Relaxed point defects in Ba2ZrWO6 (Fm-3m)

Each is one defect in a periodic cell, named by the atoms that it adds and removes. Nearby atoms may have rearranged, and its site needn't be the most stable one. Unless it was free, the lattice is the bulk crystal's, which may come from another functional.

One O vacancy (Ba12O35W6Zr6, net moment 0.1 μB), relaxed in r2SCAN:
59
Lattice="4.1277 8.2558 -4.1277 -4.1281 -4.1281 -8.2561 -4.1281 8.2561 4.1281" pbc="T T T"
O -0.005 4.129 -10.278
O -2.158 0.032 -8.251
O -2.043 4.138 -8.258
W -0.024 4.135 -8.25
O -2.139 8.226 -8.251
O -4.121 -2.04 -8.246
O -0.02 6.146 -8.246
Zr -0.032 8.254 -8.245
O -4.124 10.28 -8.247
O -4.161 0.006 -6.243
Ba -2.103 2.092 -6.17
O -0.023 4.134 -6.235
Ba -2.113 6.17 -6.166
Ba 2.045 6.192 -6.184
O -4.161 8.252 -6.234
Ba -2.1 10.314 -6.182
O -4.193 4.126 -6.138
O -0.029 8.256 -6.133
O -2.031 0.018 -4.109
O -0.015 2.005 -4.128
O -4.191 2.111 -4.121
W -4.285 4.126 -4.124
O -2.088 4.12 -4.113
Zr -0.035 4.135 -4.13
O -4.199 6.139 -4.124
O -0.015 6.247 -4.127
O -2.049 8.241 -4.119
Zr -4.16 8.26 -4.117
W -0.031 8.258 -4.127
O 1.997 8.261 -4.128
Zr 4.08 8.261 -4.128
O -0.032 10.271 -4.129
O -4.156 10.377 -4.127
O -2.137 12.39 -4.102
Zr -0.03 12.38 -4.126
Ba -2.09 2.086 -2.081
O -4.191 4.127 -2.109
Ba -6.225 6.197 -2.062
Ba -2.106 6.174 -2.088
Ba 2.04 6.191 -2.055
O -0.024 8.264 -2.123
Ba -2.097 10.319 -2.064
Ba 2.041 10.317 -2.061
O -0.015 4.136 -2.001
O -4.172 8.257 -2.035
O -0.015 12.377 -2.017
O -2.031 4.115 -0.014
W -0.026 4.14 0.011
O -4.16 6.248 -0.003
O -0.039 6.169 0
W -4.155 8.25 -0.006
O -2.158 8.253 -0.027
Zr -0.031 8.252 -0.002
O -0.037 10.363 0.001
O -2.029 12.403 -0.008
W -0.021 12.378 0.002
O -4.121 8.25 2.045
Ba -2.096 6.194 2.063
Ba -2.1 10.324 2.064
